Relaxed surfaces of BaRhAs (P63/mmc)

Miller indices refer to the conventional cell with roughly a = 4.2 Å, c = 9.6 Å. A slab's termination, or an adsorbate's site, needn't be the most stable one. Unless it was free, the lattice is the bulk crystal's, which may come from another functional.

A (0001) slab with Ba beyond the crystal's formula (2 As, 3 Ba and 2 Rh atoms), relaxed in r2SCAN+rVV10:
7
Lattice="4.2204 0 0 -2.1102 3.655 0 0 0 25.5171" pbc="T T F"
Ba 0 0 8.225
Rh 0 2.437 10.157
As 2.11 1.218 10.459
Ba 0 0 12.759
As 0 2.437 15.058
Rh 2.11 1.218 15.36
Ba 0 0 17.292

A (0001) slab (6 As, 6 Ba and 6 Rh atoms), relaxed in r2SCAN+rVV10:
18
Lattice="4.2204 0 0 0 7.31 0 0 0 30.3756" pbc="T T F"
Ba 0 0.018 8.24
Rh 2.11 6.086 10.183
Rh 0 2.429 10.345
As 0 4.855 10.344
As 2.11 1.23 10.378
Ba 2.11 3.662 12.76
Ba 0 7.297 12.77
Rh 2.11 1.228 15.188
As 0 2.426 15.188
Rh 0 4.858 15.188
As 2.11 6.094 15.188
Ba 2.11 3.662 17.616
Ba 0 7.297 17.605
As 2.11 1.23 19.998
Rh 0 2.429 20.03
As 0 4.855 20.032
Rh 2.11 6.086 20.192
Ba 0 0.018 22.135
